Relaxed surfaces of LaMg2Ni9 (R-3m)

Miller indices refer to the conventional cell with roughly a = 4.9 Å, c = 23.9 Å. A slab's termination, or an adsorbate's site, needn't be the most stable one. Unless it was free, the lattice is the bulk crystal's, which may come from another functional.

A (02-21) slab (8 La, 16 Mg and 72 Ni atoms, net moment 29.7 μB), relaxed in r2SCAN:
96
Lattice="9.733 0 0 -2.4332 15.7443 0 0 0 24.0354" pbc="T T F"
Ni 0 11.665 8.088
Ni 0.001 15.547 8.419
Ni 4.865 15.564 8.419
Mg 2.434 4.141 8.663
Mg 7.299 4.145 8.665
Ni 0 5.607 8.741
Ni 4.867 5.627 8.724
La 2.39 7.673 8.695
La 7.346 7.676 8.698
Ni -1.213 13.502 8.789
Ni 1.215 13.501 8.788
Ni 3.675 13.496 8.83
Ni 6.057 13.495 8.83
Ni 0 9.716 9.137
Ni 4.868 9.842 9.11
Ni 2.447 15.473 9.141
Ni 7.286 15.471 9.135
Ni 1.241 1.744 9.192
Ni 3.628 1.749 9.19
Ni 6.109 1.758 9.189
Ni 8.488 1.753 9.19
Mg 2.413 11.138 9.203
Mg 7.32 11.138 9.205
Ni -0.001 3.615 9.94
Ni 4.867 3.631 9.93
Ni 4.866 7.609 10.056
Ni 0.002 7.536 10.152
Ni 1.239 5.49 10.744
Ni 3.638 5.521 10.729
Ni 6.095 5.519 10.73
Ni 8.494 5.49 10.745
Mg 0 12.002 10.725
Mg 4.866 12.003 10.729
Ni 2.442 13.434 10.832
Ni 7.291 13.431 10.832
La -0.001 15.37 11.038
Ni -1.215 9.486 11.103
Ni 1.215 9.488 11.103
Ni 3.65 9.502 11.065
Ni 6.083 9.5 11.066
La 4.869 15.36 11.061
Ni -0.005 1.561 11.215
Ni 4.872 1.569 11.213
Mg 2.436 3.007 11.33
Mg 7.297 2.999 11.335
Ni 2.429 7.461 11.449
Ni 7.302 7.458 11.453
Ni 2.423 11.339 12.017
Ni 7.31 11.337 12.018
Ni 2.431 15.218 12.582
Ni 7.304 15.215 12.586
Mg -0.003 3.925 12.705
Mg 4.869 3.933 12.7
Ni 2.439 5.371 12.82
Ni 7.295 5.363 12.823
Ni -1.215 13.188 12.933
Ni 1.215 13.191 12.933
La 0.001 7.306 12.997
La 4.864 7.316 12.974
Ni 3.65 13.176 12.97
Ni 6.083 13.174 12.97
Ni 2.442 9.245 13.204
Ni 7.291 9.243 13.204
Ni 1.194 1.442 13.292
Ni 3.672 1.442 13.29
Ni 6.071 1.413 13.305
Ni 8.528 1.411 13.307
Mg 0 10.675 13.31
Mg 4.867 10.673 13.306
Ni -0.002 15.14 13.883
Ni 4.867 15.068 13.98
Ni 2.434 3.317 14.095
Ni 7.299 3.301 14.106
Ni 1.193 5.188 14.844
Ni 3.678 5.179 14.845
Ni 6.057 5.174 14.846
Ni 8.538 5.183 14.845
Mg 2.413 11.538 14.831
Mg 7.32 11.538 14.832
Ni 2.447 7.206 14.9
Ni 7.286 7.204 14.894
Ni 4.865 12.834 14.925
Ni 0 12.961 14.898
Ni -1.215 9.175 15.247
Ni 1.213 9.175 15.246
Ni 3.676 9.181 15.206
Ni 6.058 9.181 15.205
Ni 2.433 1.325 15.295
Ni 7.3 1.305 15.311
La 2.387 15 15.338
La 7.343 15.003 15.341
Mg -0.001 2.791 15.372
Mg 4.867 2.787 15.371
Ni -0.001 7.129 15.616
Ni 4.868 7.112 15.617
Ni 0 11.012 15.948

A (02-21) slab with H added as an adsorbate (1 H, 8 La, 16 Mg and 72 Ni atoms, net moment 30.3 μB), relaxed in r2SCAN with the first 53 atoms held:
97
Lattice="9.733 0 0 -2.4332 15.7443 0 0 0 24.0354" pbc="T T F"
Ni 0 11.665 6.838
Ni 0.001 15.547 7.169
Ni 4.865 15.564 7.169
Mg 2.434 4.141 7.413
Mg 7.299 4.145 7.415
La 2.39 7.673 7.445
La 7.346 7.676 7.448
Ni 0 5.607 7.491
Ni 4.867 5.627 7.474
Ni -1.213 13.502 7.539
Ni 1.215 13.501 7.538
Ni 3.675 13.496 7.58
Ni 6.057 13.495 7.58
Ni 1.241 1.744 7.942
Ni 3.628 1.749 7.94
Ni 6.109 1.758 7.939
Ni 8.488 1.753 7.94
Ni 0 9.716 7.887
Ni 4.868 9.842 7.86
Ni 2.447 15.473 7.891
Ni 7.286 15.471 7.885
Mg 2.413 11.138 7.953
Mg 7.32 11.138 7.955
Ni -0.001 3.615 8.69
Ni 4.867 3.631 8.68
Ni 4.866 7.609 8.806
Ni 0.002 7.536 8.902
Ni 1.239 5.49 9.494
Ni 3.638 5.521 9.479
Ni 6.095 5.519 9.48
Ni 8.494 5.49 9.495
Mg 0 12.002 9.475
Mg 4.866 12.003 9.479
Ni 2.442 13.434 9.582
Ni 7.291 13.431 9.582
Ni 3.65 9.502 9.815
Ni 6.083 9.5 9.816
La -0.001 15.37 9.788
La 4.869 15.36 9.811
Ni -1.215 9.486 9.853
Ni 1.215 9.488 9.853
Ni -0.005 1.561 9.965
Ni 4.872 1.569 9.963
Mg 2.436 3.007 10.08
Mg 7.297 2.999 10.085
Ni 2.429 7.461 10.199
Ni 7.302 7.458 10.203
Ni 2.423 11.339 10.767
Ni 7.31 11.337 10.768
Ni 2.431 15.218 11.332
Ni 7.304 15.215 11.336
Mg -0.003 3.925 11.455
Mg 4.869 3.933 11.45
Ni 2.439 5.377 11.574
Ni 7.295 5.363 11.577
La 4.866 7.313 11.728
Ni -1.205 13.188 11.684
Ni 1.206 13.19 11.684
Ni 3.646 13.178 11.723
Ni 6.088 13.176 11.724
La 0 7.311 11.754
Ni 1.191 1.448 12.035
Ni 3.675 1.449 12.034
Ni 2.445 9.239 11.953
Ni 7.288 9.238 11.954
Ni 6.071 1.408 12.055
Ni 8.528 1.406 12.056
Mg 0.001 10.682 12.059
Mg 4.866 10.67 12.057
Ni -0.001 15.157 12.605
Ni 4.866 15.066 12.735
Ni 2.433 3.319 12.842
Ni 7.301 3.297 12.858
Ni 1.192 5.186 13.595
Ni 3.681 5.174 13.598
Ni 6.056 5.167 13.601
Ni 8.539 5.182 13.599
Ni 2.454 7.201 13.639
Ni 7.276 7.198 13.636
Mg 2.407 11.528 13.561
Mg 7.326 11.528 13.559
Ni 4.866 12.831 13.673
Ni 0.001 13.015 13.698
Ni 2.433 1.331 14.037
Ni -1.208 9.164 13.993
Ni 1.21 9.169 13.993
Ni 3.675 9.181 13.959
Ni 6.061 9.182 13.96
Ni 7.299 1.302 14.062
Mg -0.002 2.783 14.12
Mg 4.868 2.777 14.119
La 2.354 14.976 14.091
La 7.375 14.98 14.092
Ni 0 7.123 14.372
Ni 4.87 7.112 14.372
Ni -0.002 11.028 14.686
H 0.011 12.628 15.253

A (02-21) slab with H added as an adsorbate (1 H, 8 La, 16 Mg and 72 Ni atoms, net moment 30.6 μB), relaxed in r2SCAN with the first 53 atoms held:
97
Lattice="9.733 0 0 -2.4332 15.7443 0 0 0 24.0354" pbc="T T F"
Ni 0 11.665 6.838
Ni 0.001 15.547 7.169
Ni 4.865 15.564 7.169
Mg 2.434 4.141 7.413
Mg 7.299 4.145 7.415
La 2.39 7.673 7.445
La 7.346 7.676 7.448
Ni 0 5.607 7.491
Ni 4.867 5.627 7.474
Ni -1.213 13.502 7.539
Ni 1.215 13.501 7.538
Ni 3.675 13.496 7.58
Ni 6.057 13.495 7.58
Ni 1.241 1.744 7.942
Ni 3.628 1.749 7.94
Ni 6.109 1.758 7.939
Ni 8.488 1.753 7.94
Ni 0 9.716 7.887
Ni 4.868 9.842 7.86
Ni 2.447 15.473 7.891
Ni 7.286 15.471 7.885
Mg 2.413 11.138 7.953
Mg 7.32 11.138 7.955
Ni -0.001 3.615 8.69
Ni 4.867 3.631 8.68
Ni 4.866 7.609 8.806
Ni 0.002 7.536 8.902
Ni 1.239 5.49 9.494
Ni 3.638 5.521 9.479
Ni 6.095 5.519 9.48
Ni 8.494 5.49 9.495
Mg 0 12.002 9.475
Mg 4.866 12.003 9.479
Ni 2.442 13.434 9.582
Ni 7.291 13.431 9.582
Ni 3.65 9.502 9.815
Ni 6.083 9.5 9.816
La -0.001 15.37 9.788
La 4.869 15.36 9.811
Ni -1.215 9.486 9.853
Ni 1.215 9.488 9.853
Ni -0.005 1.561 9.965
Ni 4.872 1.569 9.963
Mg 2.436 3.007 10.08
Mg 7.297 2.999 10.085
Ni 2.429 7.461 10.199
Ni 7.302 7.458 10.203
Ni 2.423 11.339 10.767
Ni 7.31 11.337 10.768
Ni 2.431 15.218 11.332
Ni 7.304 15.215 11.336
Mg -0.003 3.925 11.455
Mg 4.869 3.933 11.45
Ni 2.436 5.375 11.576
Ni 7.296 5.369 11.576
La -0.002 7.305 11.748
La 4.867 7.315 11.73
Ni -1.23 13.186 11.703
Ni 1.213 13.193 11.683
Ni 6.073 13.186 11.666
Ni 3.639 13.162 11.781
Ni 2.44 9.245 11.949
Ni 1.196 1.432 12.043
Ni 3.669 1.437 12.041
Ni 6.067 1.421 12.047
Ni 8.53 1.415 12.05
Ni 7.29 9.25 11.954
Mg -0.014 10.679 12.071
Mg 4.869 10.681 12.06
Ni -0.007 15.135 12.643
Ni 4.854 15.092 12.677
Ni 2.433 3.31 12.843
Ni 7.3 3.302 12.851
Ni 1.19 5.176 13.6
Ni 3.681 5.165 13.597
Ni 6.056 5.17 13.598
Ni 8.544 5.171 13.596
Ni 2.443 7.185 13.631
Ni 7.303 7.187 13.639
Mg 2.436 11.528 13.573
Ni 0.019 12.953 13.65
Mg 7.301 11.54 13.661
Ni 4.999 12.871 13.706
Ni 6.051 9.141 13.942
Ni 3.676 9.153 13.946
Ni 2.443 1.324 14.047
Ni -1.224 9.18 14
Ni 1.215 9.157 13.99
Ni 7.295 1.309 14.052
Mg -0.002 2.772 14.119
Mg 4.868 2.778 14.119
La 7.278 14.943 14.11
La 2.408 14.985 14.082
Ni -0.004 7.123 14.374
Ni 4.86 7.088 14.39
Ni 0.034 11 14.698
H 6.109 12.782 14.823

A (02-21) slab with H added as an adsorbate (1 H, 8 La, 16 Mg and 72 Ni atoms, net moment 30.1 μB), relaxed in r2SCAN with the first 53 atoms held:
97
Lattice="9.733 0 0 -2.4332 15.7443 0 0 0 24.0354" pbc="T T F"
Ni 0 11.665 6.838
Ni 0.001 15.547 7.169
Ni 4.865 15.564 7.169
Mg 2.434 4.141 7.413
Mg 7.299 4.145 7.415
La 2.39 7.673 7.445
La 7.346 7.676 7.448
Ni 0 5.607 7.491
Ni 4.867 5.627 7.474
Ni -1.213 13.502 7.539
Ni 1.215 13.501 7.538
Ni 3.675 13.496 7.58
Ni 6.057 13.495 7.58
Ni 1.241 1.744 7.942
Ni 3.628 1.749 7.94
Ni 6.109 1.758 7.939
Ni 8.488 1.753 7.94
Ni 0 9.716 7.887
Ni 4.868 9.842 7.86
Ni 2.447 15.473 7.891
Ni 7.286 15.471 7.885
Mg 2.413 11.138 7.953
Mg 7.32 11.138 7.955
Ni -0.001 3.615 8.69
Ni 4.867 3.631 8.68
Ni 4.866 7.609 8.806
Ni 0.002 7.536 8.902
Ni 1.239 5.49 9.494
Ni 3.638 5.521 9.479
Ni 6.095 5.519 9.48
Ni 8.494 5.49 9.495
Mg 0 12.002 9.475
Mg 4.866 12.003 9.479
Ni 2.442 13.434 9.582
Ni 7.291 13.431 9.582
Ni 3.65 9.502 9.815
Ni 6.083 9.5 9.816
La -0.001 15.37 9.788
La 4.869 15.36 9.811
Ni -1.215 9.486 9.853
Ni 1.215 9.488 9.853
Ni -0.005 1.561 9.965
Ni 4.872 1.569 9.963
Mg 2.436 3.007 10.08
Mg 7.297 2.999 10.085
Ni 2.429 7.461 10.199
Ni 7.302 7.458 10.203
Ni 2.423 11.339 10.767
Ni 7.31 11.337 10.768
Ni 2.431 15.218 11.332
Ni 7.304 15.215 11.336
Mg -0.003 3.925 11.455
Mg 4.869 3.933 11.45
Ni 2.435 5.38 11.564
Ni 7.294 5.364 11.579
La -0.002 7.306 11.75
La 4.865 7.316 11.729
Ni -1.216 13.186 11.681
Ni 1.22 13.189 11.68
Ni 3.651 13.181 11.721
Ni 6.083 13.176 11.725
Ni 3.652 1.448 11.987
Ni 8.514 1.415 12.047
Ni 2.442 9.247 11.953
Ni 7.29 9.243 11.952
Ni 1.184 1.43 12.11
Ni 6.051 1.413 12.075
Mg -0.001 10.673 12.061
Mg 4.866 10.674 12.058
Ni -0.005 15.136 12.599
Ni 4.86 15.063 12.738
Ni 2.42 3.335 12.8
Ni 7.289 3.296 12.871
Ni 1.191 5.191 13.591
Ni 3.674 5.177 13.582
Ni 6.047 5.164 13.604
Ni 8.538 5.18 13.599
Ni 2.446 7.205 13.644
Ni 7.281 7.194 13.633
Mg 2.414 11.544 13.584
Mg 7.319 11.539 13.582
Ni 0.005 12.958 13.641
Ni 4.872 12.837 13.678
Ni -1.221 9.172 13.998
Ni 1.212 9.174 13.995
Ni 3.675 9.18 13.955
Ni 6.056 9.175 13.954
Ni 2.563 1.333 14.065
Ni 7.344 1.299 14.062
Mg 0.015 2.796 14.119
Mg 4.81 2.778 14.144
La 2.337 15.042 14.112
La 7.365 15.01 14.086
Ni -0.005 7.131 14.371
Ni 4.865 7.107 14.375
Ni -0.003 11.01 14.694
H 3.659 1.357 15.203

A (02-21) slab with CO added as an adsorbate (1 C, 8 La, 16 Mg, 72 Ni and 1 O atoms, net moment 29.4 μB), relaxed in r2SCAN with the first 53 atoms held:
98
Lattice="9.733 0 0 -2.4332 15.7443 0 0 0 24.0354" pbc="T T F"
Ni 0 11.665 6.838
Ni 0.001 15.547 7.169
Ni 4.865 15.564 7.169
Mg 2.434 4.141 7.413
Mg 7.299 4.145 7.415
La 2.39 7.673 7.445
La 7.346 7.676 7.448
Ni 0 5.607 7.491
Ni 4.867 5.627 7.474
Ni -1.213 13.502 7.539
Ni 1.215 13.501 7.538
Ni 3.675 13.496 7.58
Ni 6.057 13.495 7.58
Ni 1.241 1.744 7.942
Ni 3.628 1.749 7.94
Ni 6.109 1.758 7.939
Ni 8.488 1.753 7.94
Ni 0 9.716 7.887
Ni 4.868 9.842 7.86
Ni 2.447 15.473 7.891
Ni 7.286 15.471 7.885
Mg 2.413 11.138 7.953
Mg 7.32 11.138 7.955
Ni -0.001 3.615 8.69
Ni 4.867 3.631 8.68
Ni 4.866 7.609 8.806
Ni 0.002 7.536 8.902
Ni 1.239 5.49 9.494
Ni 3.638 5.521 9.479
Ni 6.095 5.519 9.48
Ni 8.494 5.49 9.495
Mg 0 12.002 9.475
Mg 4.866 12.003 9.479
Ni 2.442 13.434 9.582
Ni 7.291 13.431 9.582
Ni 3.65 9.502 9.815
Ni 6.083 9.5 9.816
La -0.001 15.37 9.788
La 4.869 15.36 9.811
Ni -1.215 9.486 9.853
Ni 1.215 9.488 9.853
Ni -0.005 1.561 9.965
Ni 4.872 1.569 9.963
Mg 2.436 3.007 10.08
Mg 7.297 2.999 10.085
Ni 2.429 7.461 10.199
Ni 7.302 7.458 10.203
Ni 2.423 11.339 10.767
Ni 7.31 11.337 10.768
Ni 2.431 15.218 11.332
Ni 7.304 15.215 11.336
Mg -0.003 3.925 11.455
Mg 4.869 3.933 11.45
Ni 2.437 5.373 11.57
Ni 7.293 5.362 11.574
La 4.861 7.314 11.728
Ni -1.208 13.194 11.662
Ni 1.223 13.197 11.663
Ni 3.651 13.178 11.722
Ni 6.092 13.18 11.732
La -0.001 7.31 11.758
Ni 1.191 1.441 12.038
Ni 3.674 1.448 12.039
Ni 2.434 9.242 11.963
Ni 7.282 9.233 11.952
Ni 6.073 1.412 12.057
Ni 8.53 1.405 12.056
Mg 0.003 10.67 12.057
Mg 4.847 10.668 12.054
Ni -0.006 15.149 12.614
Ni 4.883 15.066 12.742
Ni 2.429 3.321 12.842
Ni 7.301 3.299 12.858
Mg 7.295 11.503 13.515
Ni 1.188 5.19 13.595
Ni 3.671 5.181 13.598
Ni 6.05 5.171 13.597
Ni 8.534 5.182 13.598
Ni 2.445 7.211 13.645
Ni 7.269 7.198 13.643
Mg 2.389 11.531 13.583
Ni 4.851 12.829 13.673
Ni -0.007 13.001 13.652
Ni 2.428 1.33 14.035
Ni -1.217 9.153 13.994
Ni 1.19 9.179 14.015
Ni 3.662 9.19 13.969
Ni 6.049 9.18 13.957
Ni 7.302 1.305 14.063
Mg -0.001 2.781 14.12
Mg 4.865 2.785 14.119
La 2.384 15.002 14.077
La 7.395 14.96 14.205
Ni -0.006 7.127 14.376
Ni 4.859 7.115 14.368
Ni -0.108 11.061 14.756
C -0.7 12.705 15.305
O -1.341 13.373 16.099
